Relaxed structures: P63/mmc Lu(0001) on Fm-3m Cu(111)

7 cells of Lu(0001) on 13 of Cu(111), with [4-510] along [3-41]; the film is strained by −1.7% and −1.7% in the plane and +1.1% along its normal. The learned potential PET-MAD placed the film on the substrate, for up to three pairs of terminations. DFT then relaxed up to 6 Å on each side of the interface, with the rest of the substrate held and the rest of the film rigid, and the same atoms of each slab alone.

The interface (Cu78Lu35), relaxed in r2SCAN+rVV10:
113
Lattice="-2.5239 8.7432 0 -6.3098 -6.5574 0 0 0 38.4" pbc="T T F"
Cu -6.309 -3.648 7.479
Cu -3.785 -3.648 7.479
Cu -7.571 -1.462 7.479
Cu -5.047 -1.462 7.479
Cu -2.523 -1.462 7.479
Cu -6.309 0.724 7.479
Cu -3.785 0.724 7.479
Cu -1.261 0.724 7.479
Cu -7.571 2.909 7.479
Cu -5.047 2.909 7.479
Cu -2.523 2.909 7.479
Cu -3.785 5.095 7.479
Cu -2.523 7.281 7.479
Cu -6.31 -5.106 9.507
Cu -5.048 -2.92 9.507
Cu -6.31 -0.734 9.507
Cu -3.786 -0.734 9.507
Cu -1.262 -0.734 9.507
Cu -7.572 1.452 9.507
Cu -5.048 1.452 9.507
Cu -2.524 1.452 9.507
Cu -6.31 3.638 9.507
Cu -3.786 3.638 9.507
Cu -1.262 3.638 9.507
Cu -5.048 5.823 9.507
Cu -2.524 5.823 9.507
Cu -5.043 -4.369 11.539
Cu -6.305 -2.184 11.539
Cu -3.781 -2.184 11.539
Cu -7.567 0.002 11.539
Cu -5.043 0.002 11.539
Cu -2.519 0.002 11.539
Cu -8.829 2.188 11.539
Cu -6.305 2.188 11.539
Cu -3.781 2.188 11.539
Cu -1.257 2.188 11.539
Cu -5.043 4.374 11.539
Cu -2.519 4.374 11.539
Cu -3.781 6.559 11.539
Cu -6.306 -3.637 13.59
Cu -3.782 -3.635 13.575
Cu -7.572 -1.447 13.587
Cu -5.042 -1.445 13.592
Cu -2.524 -1.447 13.592
Cu -6.309 0.741 13.578
Cu -3.784 0.732 13.596
Cu -1.26 0.743 13.588
Cu -7.575 2.926 13.598
Cu -5.042 2.925 13.591
Cu -2.524 2.924 13.585
Cu -3.782 5.109 13.597
Cu -2.518 7.292 13.587
Cu -5.031 -2.91 15.611
Cu -6.318 -0.686 15.621
Cu -1.262 -0.701 15.607
Cu -7.572 1.464 15.633
Cu -5.064 1.464 15.622
Cu -2.526 1.484 15.635
Cu -6.316 3.686 15.627
Cu -3.779 3.659 15.647
Cu -1.287 3.659 15.616
Cu -5.071 5.838 15.628
Cu -6.326 -5.08 15.669
Cu -3.789 -0.711 15.673
Cu -2.525 5.85 15.656
Cu -6.289 -2.173 17.53
Cu -6.323 2.289 17.632
Cu -3.88 6.609 17.614
Cu -2.444 0.076 17.693
Cu -8.798 2.122 17.7
Cu -3.839 2.13 17.669
Cu -4.979 4.377 17.723
Cu -5.105 -4.352 17.773
Cu -3.818 -2.18 17.79
Cu -7.554 0.005 17.814
Cu -5.077 0.01 17.781
Cu -1.318 2.277 17.774
Cu -2.504 4.444 17.791
Lu -6.521 -2.039 20.091
Lu -3.463 -0.467 20.095
Lu -0.378 1.072 20.085
Lu -6.32 1.379 20.095
Lu -3.247 2.968 20.105
Lu -6.158 4.837 20.102
Lu -3.077 6.372 20.088
Lu -4.5 -2.12 22.874
Lu -1.438 -0.561 22.864
Lu -7.387 -0.25 22.869
Lu -4.326 1.309 22.873
Lu -1.257 2.876 22.875
Lu -7.211 3.191 22.869
Lu -4.139 4.743 22.875
Lu -6.494 -2.044 25.599
Lu -3.43 -0.483 25.599
Lu -0.365 1.078 25.599
Lu -6.314 1.391 25.599
Lu -3.249 2.952 25.599
Lu -6.134 4.826 25.599
Lu -3.069 6.387 25.599
Lu -4.506 -2.154 28.347
Lu -1.442 -0.592 28.347
Lu -7.391 -0.28 28.347
Lu -4.326 1.281 28.347
Lu -1.261 2.843 28.347
Lu -7.211 3.155 28.347
Lu -4.146 4.716 28.347
Lu -6.481 -2.056 31.005
Lu -3.416 -0.494 31.005
Lu -0.351 1.067 31.005
Lu -6.301 1.379 31.005
Lu -3.236 2.941 31.005
Lu -6.12 4.814 31.005
Lu -3.055 6.375 31.005

The strained slab of P63/mmc Lu(0001) alone (Lu35), relaxed in r2SCAN+rVV10:
35
Lattice="-2.5239 8.7432 0 -6.3098 -6.5574 0 0 0 24" pbc="T T F"
Lu -6.49 -2.038 6.492
Lu -3.426 -0.477 6.492
Lu -0.361 1.085 6.492
Lu -6.31 1.397 6.492
Lu -3.245 2.958 6.492
Lu -6.13 4.832 6.492
Lu -3.065 6.393 6.492
Lu -4.516 -2.128 9.233
Lu -1.451 -0.567 9.233
Lu -7.4 -0.255 9.233
Lu -4.336 1.307 9.233
Lu -1.271 2.868 9.233
Lu -7.22 3.18 9.233
Lu -4.155 4.741 9.233
Lu -6.499 -2.035 11.999
Lu -3.434 -0.474 11.999
Lu -0.37 1.088 11.999
Lu -6.319 1.4 11.999
Lu -3.254 2.961 11.999
Lu -6.139 4.835 11.999
Lu -3.074 6.396 11.999
Lu -4.511 -2.144 14.747
Lu -1.446 -0.583 14.747
Lu -7.396 -0.271 14.747
Lu -4.331 1.29 14.747
Lu -1.266 2.852 14.747
Lu -7.215 3.164 14.747
Lu -4.151 4.725 14.747
Lu -6.486 -2.046 17.404
Lu -3.421 -0.485 17.404
Lu -0.356 1.076 17.404
Lu -6.305 1.388 17.404
Lu -3.241 2.95 17.404
Lu -6.125 4.823 17.404
Lu -3.06 6.385 17.404
